Relaxed structures from a DFT study of cyclo[CH2CH2CH2CH2CH2CH2CH2CH2] adsorbed on Ir(211)

They can include metastable forms and reference structures, such as a clean host or a free molecule. Learned potentials proposed many of the starting structures, and made any amorphous part.

A slab (C8H16Ir72), relaxed in rev-vdW-DF2 with the first 36 atoms held:
96
Lattice="10.5678 0 0 -2.1136 10.3543 0 0 0 27.5" pbc="T T F"
Ir 9.511 0.863 6
Ir 7.397 2.589 6
Ir 5.284 4.314 6
Ir 3.17 6.04 6
Ir 1.057 7.766 6
Ir -1.057 9.492 6
Ir 3.523 0 6.788
Ir 1.409 1.726 6.788
Ir -0.705 3.451 6.788
Ir 7.75 5.177 6.788
Ir 5.636 6.903 6.788
Ir 3.523 8.629 6.788
Ir 5.988 0.863 7.575
Ir 3.875 2.589 7.575
Ir 1.761 4.314 7.575
Ir -0.352 6.04 7.575
Ir 8.102 7.766 7.575
Ir 5.988 9.492 7.575
Ir 0 0 8.363
Ir 8.454 1.726 8.363
Ir 6.341 3.451 8.363
Ir 4.227 5.177 8.363
Ir 2.114 6.903 8.363
Ir 0 8.629 8.363
Ir 2.466 0.863 9.151
Ir 0.352 2.589 9.151
Ir 8.806 4.314 9.151
Ir 6.693 6.04 9.151
Ir 4.579 7.766 9.151
Ir 2.466 9.492 9.151
Ir 7.045 0 9.938
Ir 4.932 1.726 9.938
Ir 2.818 3.451 9.938
Ir 0.705 5.177 9.938
Ir -1.409 6.903 9.938
Ir 7.045 8.629 9.938
Ir 9.497 0.845 10.718
Ir 7.383 2.571 10.719
Ir 5.269 4.296 10.718
Ir 3.157 6.02 10.717
Ir 1.041 7.746 10.719
Ir -1.074 9.474 10.718
Ir 1.388 1.701 11.453
Ir 9.842 3.425 11.454
Ir 7.729 5.151 11.457
Ir 5.616 6.877 11.452
Ir 3.502 8.602 11.453
Ir 1.388 10.329 11.453
Ir 5.994 0.87 12.252
Ir 3.88 2.597 12.252
Ir 1.759 4.326 12.26
Ir -0.352 6.044 12.276
Ir 8.116 7.763 12.269
Ir 5.996 9.497 12.252
Ir 2.115 6.908 13.138
Ir 0.005 8.635 13.138
Ir 0.001 -0.001 13.154
Ir 8.453 1.724 13.153
Ir 6.341 3.45 13.152
Ir 4.226 5.177 13.155
Ir 2.457 0.847 13.775
Ir 0.341 2.567 13.774
Ir 8.794 4.292 13.776
Ir 6.669 6.026 13.774
Ir 4.563 7.752 13.777
Ir 2.459 9.482 13.774
Ir 4.87 1.651 14.5
Ir 2.766 3.365 14.496
Ir 0.672 5.104 14.511
Ir 9.097 6.85 14.512
Ir 6.969 8.566 14.495
Ir 4.872 10.281 14.499
H 0.496 8.482 16.283
H 0.924 5.772 16.376
H -0.976 6.926 16.41
H 2.733 7.444 16.62
H 7.944 6.665 17.117
H 1.615 9.452 17.205
C 1 8.539 17.267
H 9.302 4.723 17.428
H 2.283 5.242 17.388
C 1.428 5.935 17.396
C 8.996 6.832 17.393
C 1.974 7.364 17.418
H 8.615 8.925 17.418
C -1.057 5.578 18.094
C -1.453 8.192 18.077
H 2.521 7.483 18.373
C -0.038 8.71 18.394
C 0.427 5.529 18.488
H -0.139 9.782 18.628
H 0.641 4.494 18.799
H 8.897 5.419 19
H 8.519 8.163 19.008
H 0.342 8.245 19.318
H 0.609 6.155 19.377

A slab (C8H16Ir72), relaxed in rev-vdW-DF2 with the first 36 atoms held:
96
Lattice="10.5678 0 0 -2.1136 10.3543 0 0 0 27.5" pbc="T T F"
Ir 9.511 0.863 6
Ir 7.397 2.589 6
Ir 5.284 4.314 6
Ir 3.17 6.04 6
Ir 1.057 7.766 6
Ir -1.057 9.492 6
Ir 3.523 0 6.788
Ir 1.409 1.726 6.788
Ir -0.705 3.451 6.788
Ir 7.75 5.177 6.788
Ir 5.636 6.903 6.788
Ir 3.523 8.629 6.788
Ir 5.988 0.863 7.575
Ir 3.875 2.589 7.575
Ir 1.761 4.314 7.575
Ir -0.352 6.04 7.575
Ir 8.102 7.766 7.575
Ir 5.988 9.492 7.575
Ir 0 0 8.363
Ir 8.454 1.726 8.363
Ir 6.341 3.451 8.363
Ir 4.227 5.177 8.363
Ir 2.114 6.903 8.363
Ir 0 8.629 8.363
Ir 2.466 0.863 9.151
Ir 0.352 2.589 9.151
Ir 8.806 4.314 9.151
Ir 6.693 6.04 9.151
Ir 4.579 7.766 9.151
Ir 2.466 9.492 9.151
Ir 7.045 0 9.938
Ir 4.932 1.726 9.938
Ir 2.818 3.451 9.938
Ir 0.705 5.177 9.938
Ir -1.409 6.903 9.938
Ir 7.045 8.629 9.938
Ir 9.498 0.842 10.717
Ir 7.381 2.569 10.72
Ir 5.267 4.297 10.716
Ir 3.156 6.021 10.719
Ir 1.042 7.748 10.72
Ir -1.071 9.474 10.718
Ir 1.39 1.7 11.453
Ir 9.842 3.425 11.454
Ir 7.728 5.151 11.452
Ir 5.615 6.878 11.452
Ir 3.5 8.602 11.457
Ir 1.388 10.328 11.455
Ir 5.995 0.861 12.274
Ir 3.89 2.586 12.263
Ir 1.768 4.321 12.253
Ir -0.345 6.047 12.252
Ir 8.106 7.775 12.251
Ir 5.981 9.505 12.269
Ir 8.459 1.732 13.136
Ir 6.345 3.454 13.14
Ir 0 0.001 13.155
Ir 4.228 5.176 13.155
Ir 2.113 6.902 13.153
Ir 0 8.627 13.151
Ir 2.446 0.847 13.775
Ir 0.339 2.576 13.776
Ir 8.8 4.306 13.773
Ir 6.683 6.021 13.774
Ir 4.57 7.737 13.773
Ir 2.448 9.475 13.778
Ir 4.859 1.681 14.51
Ir 2.747 3.382 14.497
Ir 0.646 5.103 14.5
Ir 9.098 6.831 14.498
Ir 7.002 8.539 14.494
Ir 4.898 10.286 14.515
H 7.651 2.528 16.112
H 7.268 0.568 16.307
H 5.277 1.96 16.477
H 8.049 4.114 16.704
C 7.801 3.094 17.047
H 4.81 9.263 17.015
H 9.833 2.366 17.075
H 7.163 10.117 17.263
C 5.014 10.311 17.277
H 5.926 4.059 17.521
C 5.509 1.978 17.601
C 9.028 2.565 17.808
C 6.471 3.148 17.82
H 2.927 10.264 17.817
C 8.485 0.019 17.991
C 5.912 0.558 17.998
H 4.534 2.213 18.059
H 9.405 3.376 18.456
C 8.831 1.332 18.694
H 6.378 9.564 18.744
H 6.66 3.257 18.905
H 6.099 0.529 19.088
H 9.765 1.168 19.256
H 8.066 1.548 19.462

A slab (C8H16Ir72), relaxed in rev-vdW-DF2 with the first 36 atoms held:
96
Lattice="10.5678 0 0 -2.1136 10.3543 0 0 0 27.5" pbc="T T F"
Ir 9.511 0.863 6
Ir 7.397 2.589 6
Ir 5.284 4.314 6
Ir 3.17 6.04 6
Ir 1.057 7.766 6
Ir -1.057 9.492 6
Ir 3.523 0 6.788
Ir 1.409 1.726 6.788
Ir -0.705 3.451 6.788
Ir 7.75 5.177 6.788
Ir 5.636 6.903 6.788
Ir 3.523 8.629 6.788
Ir 5.988 0.863 7.575
Ir 3.875 2.589 7.575
Ir 1.761 4.314 7.575
Ir -0.352 6.04 7.575
Ir 8.102 7.766 7.575
Ir 5.988 9.492 7.575
Ir 0 0 8.363
Ir 8.454 1.726 8.363
Ir 6.341 3.451 8.363
Ir 4.227 5.177 8.363
Ir 2.114 6.903 8.363
Ir 0 8.629 8.363
Ir 2.466 0.863 9.151
Ir 0.352 2.589 9.151
Ir 8.806 4.314 9.151
Ir 6.693 6.04 9.151
Ir 4.579 7.766 9.151
Ir 2.466 9.492 9.151
Ir 7.045 0 9.938
Ir 4.932 1.726 9.938
Ir 2.818 3.451 9.938
Ir 0.705 5.177 9.938
Ir -1.409 6.903 9.938
Ir 7.045 8.629 9.938
Ir 9.495 0.843 10.717
Ir 7.379 2.571 10.717
Ir 5.269 4.297 10.718
Ir 3.156 6.022 10.72
Ir 1.042 7.748 10.719
Ir -1.07 9.471 10.715
Ir 1.388 1.699 11.453
Ir 9.841 3.425 11.454
Ir 7.728 5.153 11.454
Ir 5.615 6.878 11.455
Ir 3.501 8.601 11.457
Ir 1.39 10.329 11.453
Ir 6.002 0.858 12.267
Ir 3.884 2.595 12.253
Ir 1.766 4.322 12.252
Ir -0.346 6.047 12.254
Ir 8.1 7.778 12.26
Ir 5.986 9.498 12.271
Ir 0.003 0.002 13.133
Ir 8.459 1.73 13.131
Ir 6.341 3.453 13.154
Ir 4.226 5.179 13.151
Ir 2.114 6.902 13.154
Ir 0.001 8.628 13.154
Ir 2.45 0.849 13.775
Ir 0.343 2.581 13.774
Ir 8.799 4.299 13.778
Ir 6.682 6.02 13.775
Ir 4.569 7.748 13.779
Ir 2.446 9.477 13.775
Ir 4.853 1.665 14.494
Ir 2.757 3.376 14.499
Ir 0.644 5.104 14.502
Ir 9.103 6.821 14.498
Ir 7.015 8.546 14.512
Ir 4.882 10.311 14.52
H 7.765 0.596 16.136
H 9.808 1.21 16.162
H 7.484 9.165 16.496
H 0.765 0.474 16.575
H 8.642 2.976 16.654
C 10.356 0.754 17.007
H 6.25 2.343 17.011
H 4.185 10.33 17.088
C 7.277 0.472 17.183
C 7.54 9.824 17.43
H 0.65 2.6 17.596
C 7.038 1.91 17.657
C 8.232 2.871 17.676
H 7.832 3.867 17.926
H 5.7 8.917 18.049
C 6.12 9.934 17.988
C 0.027 1.823 18.076
H 8.17 9.238 18.121
H 6.605 1.853 18.675
C 9.354 2.514 18.675
H 0.64 1.406 18.894
H 6.159 10.313 19.023
H 9.705 3.438 19.162
H 8.931 1.904 19.49

A slab (C8H16Ir72), relaxed in rev-vdW-DF2 with the first 36 atoms held:
96
Lattice="10.5678 0 0 -2.1136 10.3543 0 0 0 27.5" pbc="T T F"
Ir 9.511 0.863 6
Ir 7.397 2.589 6
Ir 5.284 4.314 6
Ir 3.17 6.04 6
Ir 1.057 7.766 6
Ir -1.057 9.492 6
Ir 3.523 0 6.788
Ir 1.409 1.726 6.788
Ir -0.705 3.451 6.788
Ir 7.75 5.177 6.788
Ir 5.636 6.903 6.788
Ir 3.523 8.629 6.788
Ir 5.988 0.863 7.575
Ir 3.875 2.589 7.575
Ir 1.761 4.314 7.575
Ir -0.352 6.04 7.575
Ir 8.102 7.766 7.575
Ir 5.988 9.492 7.575
Ir 0 0 8.363
Ir 8.454 1.726 8.363
Ir 6.341 3.451 8.363
Ir 4.227 5.177 8.363
Ir 2.114 6.903 8.363
Ir 0 8.629 8.363
Ir 2.466 0.863 9.151
Ir 0.352 2.589 9.151
Ir 8.806 4.314 9.151
Ir 6.693 6.04 9.151
Ir 4.579 7.766 9.151
Ir 2.466 9.492 9.151
Ir 7.045 0 9.938
Ir 4.932 1.726 9.938
Ir 2.818 3.451 9.938
Ir 0.705 5.177 9.938
Ir -1.409 6.903 9.938
Ir 7.045 8.629 9.938
Ir 9.496 0.845 10.719
Ir 7.383 2.571 10.72
Ir 5.27 4.296 10.717
Ir 3.157 6.019 10.717
Ir 1.04 7.746 10.718
Ir -1.074 9.474 10.715
Ir 1.388 1.701 11.453
Ir 9.841 3.425 11.457
Ir 7.729 5.151 11.455
Ir 5.616 6.877 11.454
Ir 3.502 8.602 11.454
Ir 1.387 10.329 11.453
Ir 5.995 0.869 12.252
Ir 3.879 2.599 12.253
Ir 1.754 4.326 12.267
Ir -0.345 6.038 12.271
Ir 8.115 7.766 12.26
Ir 5.994 9.499 12.254
Ir 2.117 6.908 13.133
Ir 0.002 8.632 13.134
Ir -0.001 0 13.154
Ir 8.453 1.726 13.154
Ir 6.342 3.451 13.151
Ir 4.229 5.178 13.153
Ir 2.455 0.844 13.775
Ir 0.342 2.565 13.774
Ir 8.79 4.3 13.779
Ir 6.676 6.025 13.775
Ir 4.566 7.755 13.778
Ir 2.46 9.48 13.774
Ir 4.87 1.651 14.499
Ir 2.775 3.362 14.494
Ir 0.67 5.119 14.518
Ir 9.084 6.857 14.512
Ir 6.976 8.558 14.498
Ir 4.871 10.28 14.502
H 1.133 5.954 16.146
H 1.397 8.048 16.184
H -0.939 7.452 16.489
H 0.424 9.431 16.604
H 3.325 7.166 16.695
H 3.076 4.702 17.028
C 0.852 8.506 17.03
H 0.73 4.383 17.055
C 1.066 5.424 17.179
C -0.309 7.604 17.431
H 2.532 9.643 17.649
C 2.516 5.407 17.675
C 3.275 6.738 17.714
H -0.915 5.636 18.023
C 0.021 6.215 17.981
H 4.319 6.501 17.975
H -0.995 8.127 18.121
C 1.859 8.901 18.113
H 2.513 4.96 18.688
C 2.729 7.78 18.714
H 1.34 9.432 18.931
H 0.376 6.303 19.021
H 3.578 8.268 19.218
H 2.183 7.257 19.517

A slab (C8H16Ir72), relaxed in rev-vdW-DF2 with the first 36 atoms held:
96
Lattice="10.5678 0 0 -2.1136 10.3543 0 0 0 27.5" pbc="T T F"
Ir 9.511 0.863 6
Ir 7.397 2.589 6
Ir 5.284 4.314 6
Ir 3.17 6.04 6
Ir 1.057 7.766 6
Ir -1.057 9.492 6
Ir 3.523 0 6.788
Ir 1.409 1.726 6.788
Ir -0.705 3.451 6.788
Ir 7.75 5.177 6.788
Ir 5.636 6.903 6.788
Ir 3.523 8.629 6.788
Ir 5.988 0.863 7.575
Ir 3.875 2.589 7.575
Ir 1.761 4.314 7.575
Ir -0.352 6.04 7.575
Ir 8.102 7.766 7.575
Ir 5.988 9.492 7.575
Ir 0 0 8.363
Ir 8.454 1.726 8.363
Ir 6.341 3.451 8.363
Ir 4.227 5.177 8.363
Ir 2.114 6.903 8.363
Ir 0 8.629 8.363
Ir 2.466 0.863 9.151
Ir 0.352 2.589 9.151
Ir 8.806 4.314 9.151
Ir 6.693 6.04 9.151
Ir 4.579 7.766 9.151
Ir 2.466 9.492 9.151
Ir 7.045 0 9.938
Ir 4.932 1.726 9.938
Ir 2.818 3.451 9.938
Ir 0.705 5.177 9.938
Ir -1.409 6.903 9.938
Ir 7.045 8.629 9.938
Ir 9.495 0.843 10.717
Ir 7.379 2.571 10.717
Ir 5.269 4.297 10.717
Ir 3.156 6.022 10.72
Ir 1.042 7.748 10.719
Ir -1.07 9.471 10.715
Ir 1.389 1.699 11.453
Ir 9.841 3.425 11.454
Ir 7.728 5.153 11.454
Ir 5.615 6.878 11.455
Ir 3.501 8.601 11.457
Ir 1.39 10.329 11.453
Ir 6.001 0.859 12.267
Ir 3.884 2.595 12.253
Ir 1.766 4.322 12.252
Ir -0.346 6.047 12.254
Ir 8.1 7.778 12.26
Ir 5.986 9.498 12.271
Ir 0.003 0.002 13.133
Ir 8.458 1.731 13.131
Ir 6.341 3.453 13.154
Ir 4.227 5.179 13.152
Ir 2.114 6.902 13.154
Ir 0.001 8.628 13.154
Ir 2.45 0.849 13.774
Ir 0.343 2.581 13.774
Ir 8.799 4.299 13.778
Ir 6.682 6.02 13.775
Ir 4.569 7.748 13.779
Ir 2.446 9.477 13.775
Ir 4.853 1.665 14.494
Ir 2.757 3.376 14.499
Ir 0.644 5.104 14.502
Ir 9.103 6.822 14.498
Ir 7.015 8.547 14.512
Ir 4.882 10.31 14.521
H 7.759 0.601 16.134
H 9.79 1.241 16.155
H 7.5 9.196 16.496
H 0.758 0.53 16.57
H 8.595 2.992 16.643
C 10.345 0.796 17.001
H 6.215 2.324 17.005
H 4.188 10.312 17.085
C 7.271 0.469 17.181
C 7.549 9.857 17.427
H 0.611 2.658 17.583
C 7.01 1.904 17.652
C 8.189 2.884 17.667
H 7.774 3.874 17.915
C 6.128 9.947 17.987
C 0 1.873 18.066
H 5.722 8.925 18.051
H 8.188 9.283 18.12
H 6.579 1.842 18.67
C 9.318 2.546 18.665
H 0.62 1.468 18.886
H 6.162 10.33 19.021
H 9.655 3.477 19.149
H 8.904 1.932 19.482
